Relaxed structures: Fm-3m NaBr(100) on P-42m AgIn5Se8(001)

4 cells of NaBr(100) on 2 of AgIn5Se8(001), with [001] along [010]; the film is strained by −1.4% and −1.4% in the plane and +0.7% along its normal. The learned potential PET-MAD placed the film on the substrate, for up to three pairs of terminations. DFT then relaxed up to 6 Å on each side of the interface, with the rest of the substrate held and the rest of the film rigid, and the same atoms of each slab alone.

The interface (4 Ag, 28 Br, 20 In, 28 Na and 32 Se atoms), relaxed in r2SCAN+rVV10:
112
Lattice="0 5.8092 0 -11.6184 0 0 0 0 56" pbc="T T F"
Ag -0.003 0.003 7.109
Se -7.252 1.457 7.246
Se -4.375 4.37 7.241
Se -1.731 1.735 7.306
Se -9.887 4.085 7.305
In -5.807 2.91 8.748
In -8.605 0.021 8.804
In -3.013 5.795 8.801
In -11.617 2.909 8.85
Se -10.284 1.287 10.479
Se -4.516 1.35 10.501
Se -7.105 4.465 10.503
Se -1.339 4.527 10.479
In -8.714 2.905 11.813
In -2.905 2.905 11.813
Se -7.115 1.306 13.12
Se -1.306 1.306 13.12
Se -10.313 4.504 13.12
Se -4.504 4.504 13.12
In -8.714 0 14.801
In -2.905 0 14.801
In -5.809 2.905 14.801
In 0 2.905 14.801
Se -10.017 1.601 16.316
Se -4.208 1.601 16.316
Se -7.41 4.208 16.316
Se -1.601 4.208 16.316
Ag -5.809 0 17.679
Ag 0 0 17.679
Se -7.41 1.601 19.043
Se -1.601 1.601 19.043
Se -10.017 4.208 19.043
Se -4.208 4.208 19.043
In -8.714 0 20.558
In -2.905 0 20.558
In -5.809 2.905 20.558
In 0 2.905 20.558
Se -10.313 1.306 22.239
Se -4.504 1.306 22.239
Se -7.115 4.504 22.239
Se -1.306 4.504 22.239
In -8.714 2.905 23.546
In -2.905 2.905 23.546
Se -7.133 1.286 24.882
Se -1.308 1.333 24.855
Se -10.316 4.468 24.854
Se -4.489 4.514 24.885
In -8.784 0.006 26.543
In -5.81 2.897 26.523
In -2.84 5.794 26.545
In -0.002 2.898 26.573
Se -4.079 1.723 28.03
Se -7.546 4.075 28.025
Se -10.183 1.44 28.056
Se -1.429 4.365 28.056
Ag -5.814 5.804 28.621
Na -10.192 1.411 31.027
Br -7.221 1.362 30.954
Br -1.465 1.454 31.043
Br -10.178 4.317 31.047
Br -4.422 4.414 30.955
Na -1.448 4.363 31.025
Na -4.29 1.537 31.146
Na -7.35 4.245 31.137
Br -10.163 1.418 33.997
Na -7.279 1.399 33.985
Br -4.379 1.446 34.023
Na -1.452 1.433 33.969
Na -10.2 4.324 33.971
Br -7.273 4.306 34.02
Br -1.491 4.337 33.995
Na -4.375 4.354 33.978
Na -10.188 1.421 36.959
Br -7.284 1.421 36.959
Na -4.379 1.421 36.959
Br -1.474 1.421 36.959
Br -10.188 4.326 36.959
Na -7.284 4.326 36.959
Br -4.379 4.326 36.959
Na -1.474 4.326 36.959
Br -10.188 1.421 39.926
Na -7.284 1.421 39.926
Br -4.379 1.421 39.926
Na -1.474 1.421 39.926
Na -10.188 4.326 39.926
Br -7.284 4.326 39.926
Na -4.379 4.326 39.926
Br -1.474 4.326 39.926
Na -10.188 1.421 42.893
Br -7.284 1.421 42.893
Na -4.379 1.421 42.893
Br -1.474 1.421 42.893
Br -10.188 4.326 42.893
Na -7.284 4.326 42.893
Br -4.379 4.326 42.893
Na -1.474 4.326 42.893
Br -10.184 1.421 45.84
Br -4.375 1.421 45.84
Br -7.28 4.326 45.84
Br -1.47 4.326 45.84
Na -7.273 1.426 45.878
Na -1.464 1.426 45.878
Na -10.178 4.33 45.878
Na -4.369 4.33 45.878
Na -10.183 1.421 48.752
Na -4.374 1.421 48.752
Na -7.279 4.326 48.752
Na -1.469 4.326 48.752
Br -7.279 1.42 48.891
Br -1.469 1.42 48.891
Br -10.183 4.324 48.891
Br -4.374 4.324 48.891

The strained slab of Fm-3m NaBr(100) alone (28 Br and 28 Na atoms), relaxed in r2SCAN+rVV10:
56
Lattice="0 5.8092 0 -11.6184 0 0 0 0 32" pbc="T T F"
Br -7.28 1.423 7.043
Br -1.465 1.417 7.038
Br -10.183 4.329 7.036
Br -4.369 4.327 7.041
Na -10.178 1.427 7.18
Na -4.371 1.433 7.186
Na -7.28 4.322 7.184
Na -1.47 4.321 7.18
Na -7.281 1.42 10.046
Na -1.47 1.416 10.042
Na -10.185 4.328 10.04
Na -4.373 4.332 10.039
Br -10.185 1.422 10.085
Br -4.377 1.423 10.087
Br -7.279 4.327 10.085
Br -1.469 4.322 10.086
Na -10.188 1.421 13.032
Br -7.284 1.421 13.032
Na -4.379 1.421 13.032
Br -1.474 1.421 13.032
Br -10.188 4.326 13.032
Na -7.284 4.326 13.032
Br -4.379 4.326 13.032
Na -1.474 4.326 13.032
Br -10.188 1.421 15.999
Na -7.284 1.421 15.999
Br -4.379 1.421 15.999
Na -1.474 1.421 15.999
Na -10.188 4.326 15.999
Br -7.284 4.326 15.999
Na -4.379 4.326 15.999
Br -1.474 4.326 15.999
Na -10.188 1.421 18.966
Br -7.284 1.421 18.966
Na -4.379 1.421 18.966
Br -1.474 1.421 18.966
Br -10.188 4.326 18.966
Na -7.284 4.326 18.966
Br -4.379 4.326 18.966
Na -1.474 4.326 18.966
Br -10.184 1.421 21.913
Br -4.375 1.421 21.913
Br -7.28 4.326 21.913
Br -1.47 4.326 21.913
Na -7.273 1.426 21.951
Na -1.464 1.426 21.951
Na -10.178 4.33 21.951
Na -4.369 4.33 21.951
Na -10.183 1.421 24.825
Na -4.374 1.421 24.825
Na -7.279 4.326 24.825
Na -1.469 4.326 24.825
Br -7.279 1.42 24.964
Br -1.469 1.42 24.964
Br -10.183 4.324 24.964
Br -4.374 4.324 24.964
